Relaxed surfaces of ZrTaSi (I4/mmm)

Miller indices refer to the conventional cell with roughly a = 3.9 Å, c = 14.1 Å. A slab's termination, or an adsorbate's site, needn't be the most stable one. Unless it was free, the lattice is the bulk crystal's, which may come from another functional.

A (112) slab (10 Si, 10 Ta and 10 Zr atoms), relaxed in r2SCAN:
30
Lattice="5.4335 0 0 0 7.8577 0 0 0 26.3983" pbc="T T F"
Si 0 1.847 7.511
Zr 2.717 2.4 7.924
Ta 1.356 7.471 8.136
Ta 4.078 7.471 8.136
Si 2.717 5.116 8.535
Zr 0 4.459 8.571
Si 2.717 0.867 10.097
Zr 0 1.524 10.31
Ta 1.362 6.447 10.636
Ta 4.071 6.447 10.636
Zr 2.717 3.536 11.019
Si 0 4.149 11.266
Si 0 7.804 12.593
Zr 2.717 0.57 12.838
Ta 1.358 5.509 13.199
Ta 4.075 5.509 13.199
Zr 0 2.591 13.56
Si 2.717 3.215 13.805
Si 2.717 6.87 15.132
Zr 0 7.483 15.379
Ta 1.355 4.572 15.762
Ta 4.079 4.572 15.762
Zr 2.717 1.637 16.089
Si 0 2.295 16.302
Zr 2.717 6.56 17.828
Si 0 5.903 17.863
Ta 1.361 3.548 18.262
Ta 4.072 3.548 18.262
Zr 0 0.761 18.475
Si 2.717 1.315 18.887

A (312) slab (18 Si, 18 Ta and 18 Zr atoms), relaxed in r2SCAN:
54
Lattice="7.8577 0 0 -3.7571 11.5541 0 0 0 25.1554" pbc="T T F"
Si 1.739 0.621 7.601
Zr 0.587 6.569 7.799
Ta -1.292 3.976 7.93
Ta -3.106 9.765 7.867
Si 3.213 7.574 8.005
Zr 4.372 1.403 8.202
Ta 5.539 6.398 8.737
Si -0.894 8.645 8.714
Zr 1.448 3.005 8.918
Ta 7.405 0.474 9.019
Si 4.14 3.959 9.086
Zr 1.724 9.465 9.293
Si -0.059 5.117 9.906
Zr -1.273 11.047 10.093
Ta 6.427 2.736 10.193
Ta 4.614 8.496 10.175
Zr 2.579 6 10.283
Si 5.12 0.332 10.515
Si 0.877 1.539 11.138
Ta 5.48 5.082 11.212
Zr -0.345 7.561 11.206
Zr 3.53 2.445 11.517
Ta 3.66 10.702 11.489
Si 2.299 8.398 11.73
Zr 0.557 4.039 12.356
Si -1.91 9.564 12.357
Ta 6.449 1.458 12.578
Ta 4.57 7.235 12.578
Si 3.192 4.907 12.798
Zr 0.726 10.432 12.8
Si -1.016 6.073 13.425
Zr 1.51 0.471 13.638
Ta 5.48 3.768 13.666
Zr 1.628 6.91 13.95
Ta 3.661 9.389 13.944
Si 4.163 1.377 14.017
Si -0.08 2.585 14.641
Zr -1.297 8.47 14.873
Ta 6.47 0.18 14.962
Ta 4.527 5.975 14.98
Zr 2.555 3.424 15.062
Si 1.342 9.354 15.249
Zr -0.441 5.005 15.862
Ta 5.492 2.442 16.136
Si -2.857 10.511 16.069
Zr -0.165 11.465 16.237
Si 2.177 5.825 16.442
Ta 3.601 8.072 16.418
Zr 0.668 1.513 16.954
Si -1.931 6.896 17.151
Ta 2.575 10.494 17.226
Ta 4.389 4.706 17.288
Zr 0.696 7.901 17.357
Si 3.301 2.295 17.554

A (1 1 12) slab (20 Si, 20 Ta and 20 Zr atoms), relaxed in r2SCAN:
60
Lattice="5.4335 0 0 2.7167 17.8904 0 0 0 28.7261" pbc="T T F"
Zr 5.433 2.111 7.797
Si 2.716 2.443 8.109
Zr 5.433 17.594 8.783
Si 2.716 17.718 9.23
Ta 1.352 4.394 9.418
Ta 4.08 4.394 9.418
Zr 2.717 15.026 9.921
Si 5.434 15.233 10.337
Ta 1.361 1.881 10.473
Ta 4.071 1.881 10.472
Si 5.433 6.388 10.531
Zr 5.433 12.535 11.031
Zr 2.717 6.473 11.247
Si 2.717 12.71 11.471
Ta 4.076 17.264 11.56
Ta 6.791 17.264 11.56
Si 2.716 3.86 11.701
Zr 2.716 9.989 12.117
Zr 5.433 4.127 12.281
Si 5.433 10.256 12.566
Ta 4.074 14.757 12.683
Ta 6.793 14.757 12.684
Si 5.433 1.4 12.793
Zr 5.433 7.476 13.115
Zr 2.716 1.634 13.36
Si 2.717 7.738 13.691
Ta 4.072 12.278 13.822
Ta 6.794 12.278 13.822
Si 5.433 16.791 13.891
Zr 2.717 5.005 14.263
Zr 2.716 17.051 14.463
Si 5.433 5.265 14.835
Ta 4.073 9.778 14.905
Ta 6.795 9.778 14.904
Si 2.717 14.318 15.035
Zr 5.434 2.532 15.366
Zr 5.434 14.58 15.611
Si 2.717 2.765 15.933
Ta 1.359 7.299 16.043
Ta 4.074 7.299 16.042
Si 5.434 11.8 16.16
Zr 2.717 0.039 16.446
Zr 2.718 12.067 16.61
Si 5.434 0.305 17.025
Ta 1.358 4.792 17.166
Ta 4.076 4.792 17.166
Si 2.717 9.346 17.255
Zr 2.716 15.583 17.479
Zr 5.434 9.52 17.695
Si 5.434 15.668 18.196
Ta 1.356 2.284 18.253
Ta 4.079 2.284 18.254
Si 5.433 6.823 18.389
Zr 2.717 7.03 18.805
Ta 4.081 17.662 19.308
Ta 6.787 17.662 19.308
Si 2.717 4.337 19.496
Zr 5.434 4.461 19.943
Si 5.434 1.723 20.617
Zr 2.717 2.055 20.929

A (113) slab (18 Si, 18 Ta and 18 Zr atoms), relaxed in r2SCAN:
54
Lattice="5.4335 0 0 2.7167 16.8486 0 0 0 25.0032" pbc="T T F"
Si 5.433 1.75 7.531
Zr 2.717 13.44 7.841
Ta 4.07 16.31 7.823
Ta 6.796 16.31 7.823
Si 5.433 13.971 7.892
Zr 2.717 2.232 8.006
Si 5.433 9.458 8.646
Zr 5.433 4.169 8.969
Si 2.717 4.806 9.024
Ta 1.349 7.179 8.955
Ta 4.084 7.179 8.955
Zr 2.717 9.978 9.17
Si 2.717 0.406 9.943
Zr 5.433 11.941 9.971
Ta 4.072 14.912 10.14
Ta 6.795 14.912 10.14
Zr 5.433 0.999 10.269
Si 2.717 12.499 10.349
Si 2.717 8.127 11.082
Zr 2.717 2.889 11.246
Ta 1.363 5.79 11.302
Ta 4.07 5.79 11.302
Zr 5.433 8.729 11.387
Si 5.433 3.44 11.586
Si 2.717 15.922 12.3
Zr 2.717 10.624 12.399
Ta 4.075 13.563 12.502
Ta 6.792 13.563 12.502
Zr 5.433 16.503 12.604
Si 5.433 11.204 12.704
Si 5.433 6.838 13.417
Zr 5.433 1.549 13.617
Ta 1.363 4.488 13.702
Ta 4.07 4.488 13.702
Zr 2.717 7.388 13.758
Si 2.717 2.151 13.921
Zr 5.433 9.279 14.734
Si 5.433 14.627 14.654
Ta 4.078 12.215 14.864
Ta 6.789 12.215 14.864
Zr 2.717 15.186 15.032
Si 2.717 9.871 15.06
Zr 2.717 0.3 15.833
Ta 1.349 3.099 16.048
Ta 4.084 3.099 16.048
Si 2.717 5.471 15.98
Zr 5.433 6.109 16.034
Si 5.433 0.82 16.357
Zr 2.717 8.046 16.997
Si 2.717 13.155 17.111
Ta 4.08 10.816 17.18
Ta 6.787 10.816 17.18
Zr 5.433 13.687 17.162
Si 5.433 8.528 17.473

A (1 0 11) slab (18 Si, 18 Ta and 18 Zr atoms), relaxed in r2SCAN with the first 25 atoms held:
54
Lattice="3.842 0 0 -1.921 22.3806 0 0 0 28.8059" pbc="T T F"
Ta 1.921 19.368 11.872
Si 1.921 1.257 12.446
Zr 0 3.291 12.444
Ta 0 17.554 12.504
Zr 1.921 9.437 12.565
Si 0 11.471 12.563
Ta 1.921 15.741 13.137
Si 0 20.01 13.712
Zr 1.921 22.044 13.71
Zr 1.921 5.81 13.831
Si 0 7.844 13.829
Ta 0 13.927 13.77
Ta 1.921 12.113 14.403
Ta 0 10.299 15.036
Si 0 16.383 14.977
Zr 1.921 18.417 14.975
Zr 1.921 2.182 15.096
Si 0 4.216 15.094
Ta 1.921 8.486 15.669
Si 0 12.755 16.243
Zr 1.921 14.789 16.241
Ta 0 6.672 16.302
Si 0 0.588 16.36
Zr 0 20.935 16.362
Ta 1.921 4.858 16.934
Si 1.921 3.788 7.587
Zr 0 1.835 7.663
Si 1.921 0.088 8.743
Ta 1.921 6.182 8.957
Zr 1.921 20.469 8.955
Ta 0 4.388 9.362
Ta 1.921 2.526 10.021
Si 0 18.754 10.024
Zr 1.921 16.763 10.204
Ta 0 0.669 10.61
Si 1.921 4.931 11.227
Zr 0 6.862 11.206
Ta 0 21.208 11.237
Si 0 15.108 11.289
Zr 1.921 13.13 11.481
Zr 1.921 11.099 17.325
Si 0 9.123 17.513
Zr 0 17.335 17.531
Ta 0 3.027 17.563
Si 1.921 19.259 17.662
Ta 1.921 1.195 18.182
Zr 1.921 7.46 18.596
Si 0 5.475 18.78
Ta 1.921 21.683 18.77
Ta 0 19.817 19.559
Zr 1.921 3.779 19.845
Si 0 1.767 20.022
Zr 1.921 0.019 21.118
Si 1.921 20.526 21.183

A (1 1 10) slab (16 Si, 16 Ta and 16 Zr atoms), relaxed in r2SCAN:
48
Lattice="5.4335 0 0 0 15.4557 0 0 0 27.3763" pbc="T T F"
Zr 0 2.406 7.787
Si 2.717 2.768 8.073
Zr 2.717 0.088 8.962
Ta 1.353 4.808 9.225
Ta 4.081 4.808 9.225
Si 0 0.247 9.398
Si 0 6.883 10.183
Zr 0 13.081 10.27
Ta 1.361 2.387 10.476
Ta 4.072 2.387 10.476
Si 2.717 13.312 10.689
Zr 2.717 7.03 10.889
Si 2.717 4.462 11.54
Zr 2.717 10.629 11.521
Ta 1.361 15.429 11.765
Ta 4.073 15.429 11.765
Si 0 10.913 11.953
Zr 0 4.757 12.1
Zr 0 8.173 12.678
Si 0 2.075 12.83
Ta 1.361 13.021 13.063
Ta 4.072 13.021 13.063
Si 2.717 8.477 13.231
Zr 2.717 2.368 13.375
Zr 2.717 5.797 14.001
Si 2.717 15.143 14.145
Ta 1.361 10.599 14.313
Ta 4.072 10.599 14.313
Si 0 6.09 14.546
Zr 0 15.447 14.699
Zr 0 3.407 15.277
Si 0 12.707 15.424
Ta 1.361 8.191 15.611
Ta 4.073 8.191 15.611
Si 2.717 3.703 15.836
Zr 2.717 12.991 15.855
Zr 2.717 1.135 16.488
Si 2.717 10.308 16.688
Ta 1.361 5.777 16.901
Ta 4.072 5.777 16.901
Zr 0 10.539 17.107
Si 0 1.281 17.193
Si 0 7.917 17.979
Ta 1.353 3.356 18.151
Ta 4.081 3.356 18.151
Zr 2.717 8.077 18.414
Si 2.717 5.396 19.303
Zr 0 5.758 19.589

A (118) slab (14 Si, 14 Ta and 14 Zr atoms), relaxed in r2SCAN:
42
Lattice="5.4335 0 0 2.7167 13.1321 0 0 0 26.9579" pbc="T T F"
Zr 5.433 2.83 7.772
Si 2.717 3.216 8.025
Ta 1.352 5.362 8.97
Ta 4.081 5.362 8.97
Zr 2.717 0.629 9.163
Si 5.433 0.838 9.588
Si 5.433 7.525 9.721
Zr 2.717 7.746 10.414
Ta 1.362 3.076 10.454
Ta 4.072 3.076 10.454
Zr 2.717 11.398 10.692
Si 5.433 11.731 11.082
Si 2.717 5.247 11.308
Zr 5.433 5.597 11.834
Ta 1.361 0.797 11.969
Ta 4.073 0.797 11.969
Zr 5.433 9.063 12.065
Si 2.717 9.427 12.601
Si 5.433 2.994 12.826
Zr 2.717 3.343 13.341
Ta 4.075 11.652 13.479
Ta 6.792 11.652 13.479
Zr 2.717 6.828 13.617
Si 5.433 7.176 14.132
Si 2.717 0.744 14.357
Zr 5.433 1.108 14.893
Ta 4.073 9.374 14.989
Ta 6.794 9.374 14.989
Zr 5.433 4.573 15.124
Si 2.717 4.924 15.65
Si 2.717 11.572 15.876
Zr 5.433 11.905 16.266
Zr 2.717 2.425 16.543
Ta 4.072 7.095 16.504
Ta 6.795 7.095 16.504
Si 5.433 2.646 17.237
Si 5.433 9.332 17.37
Zr 2.717 9.542 17.795
Ta 1.352 4.809 17.988
Ta 4.081 4.809 17.988
Si 2.717 6.955 18.933
Zr 5.433 7.341 19.186

A (1 0 13) slab (20 Si, 20 Ta and 20 Zr atoms), relaxed in r2SCAN with the first 25 atoms held:
60
Lattice="3.842 0 0 -1.921 26.0389 0 0 0 27.6353" pbc="T T F"
Ta 1.921 22.599 11.642
Zr 1.921 12.646 11.852
Si 0 14.678 11.949
Ta 0 20.757 12.186
Si 1.921 0.797 12.423
Zr 0 2.829 12.52
Ta 1.921 18.915 12.73
Zr 1.921 8.962 12.94
Si 0 10.993 13.036
Ta 0 17.072 13.274
Si 0 23.151 13.511
Zr 1.921 25.183 13.608
Ta 1.921 15.23 13.818
Zr 1.921 5.277 14.027
Si 0 7.308 14.124
Ta 0 13.387 14.362
Si 0 19.467 14.599
Zr 1.921 21.498 14.696
Ta 1.921 11.545 14.906
Zr 1.921 1.592 15.115
Si 0 3.624 15.212
Ta 0 9.703 15.449
Si 0 15.782 15.687
Zr 1.921 17.813 15.784
Ta 1.921 7.86 15.993
Zr 0 1.518 7.646
Si 1.921 3.452 7.628
Ta 0 7.875 8.565
Si 0 25.819 8.689
Zr 1.921 23.816 8.786
Ta 1.921 5.955 8.909
Ta 0 4.03 9.423
Si 0 22.071 9.77
Zr 1.921 20.078 9.853
Ta 1.921 2.152 10.05
Si 1.921 8.195 10.293
Zr 0 10.119 10.397
Ta 0 0.28 10.569
Zr 1.921 16.388 10.945
Si 0 18.37 10.854
Ta 0 24.463 11.1
Si 1.921 4.557 11.283
Zr 0 6.558 11.429
Zr 0 23.875 16.262
Si 1.921 25.917 16.299
Ta 0 5.997 16.542
Zr 1.921 14.077 16.686
Si 0 12.089 16.78
Ta 1.921 4.133 17.074
Zr 0 20.39 17.154
Si 1.921 22.22 17.4
Ta 0 2.255 17.578
Zr 1.921 10.381 17.788
Si 0 8.392 17.868
Ta 1.921 0.389 18.174
Ta 1.921 24.599 18.569
Zr 1.921 6.634 18.851
Si 0 4.629 18.961
Si 0 0.932 19.984
Zr 1.921 2.875 19.985

A (109) slab (14 Si, 14 Ta and 14 Zr atoms), relaxed in r2SCAN with the first 19 atoms held:
42
Lattice="3.842 0 0 -1.921 18.7957 0 0 0 27.6281" pbc="T T F"
Ta 0 0.483 11.553
Si 1.921 13.214 12.021
Zr 0 11.184 12.16
Ta 0 17.512 12.307
Zr 1.921 5.044 12.454
Si 0 3.015 12.592
Ta 1.921 15.745 13.06
Si 1.921 9.679 13.529
Zr 0 7.65 13.667
Ta 0 13.978 13.814
Zr 1.921 1.51 13.961
Si 1.921 18.277 14.1
Ta 1.921 12.211 14.568
Si 1.921 6.145 15.036
Zr 0 4.116 15.175
Ta 0 10.444 15.321
Zr 0 16.772 15.468
Si 1.921 14.743 15.607
Ta 1.921 8.677 16.075
Si 0 5.115 7.616
Zr 1.921 3.251 7.811
Si 0 1.582 9.022
Ta 1.921 5.933 9.19
Zr 0 18.377 9.322
Ta 0 4.124 10.103
Si 1.921 16.761 10.498
Ta 1.921 2.27 10.819
Zr 0 14.798 10.829
Si 0 6.626 11.037
Zr 1.921 8.552 11.048
Si 1.921 2.57 16.501
Zr 0 0.645 16.646
Ta 0 6.876 16.827
Zr 0 13.157 16.8
Si 1.921 11.191 17.133
Ta 1.921 5.059 17.533
Ta 0 3.237 18.321
Zr 0 9.569 18.315
Si 1.921 7.578 18.648
Ta 1.921 1.475 18.85
Zr 0 5.902 19.841
Si 1.921 3.961 20.047
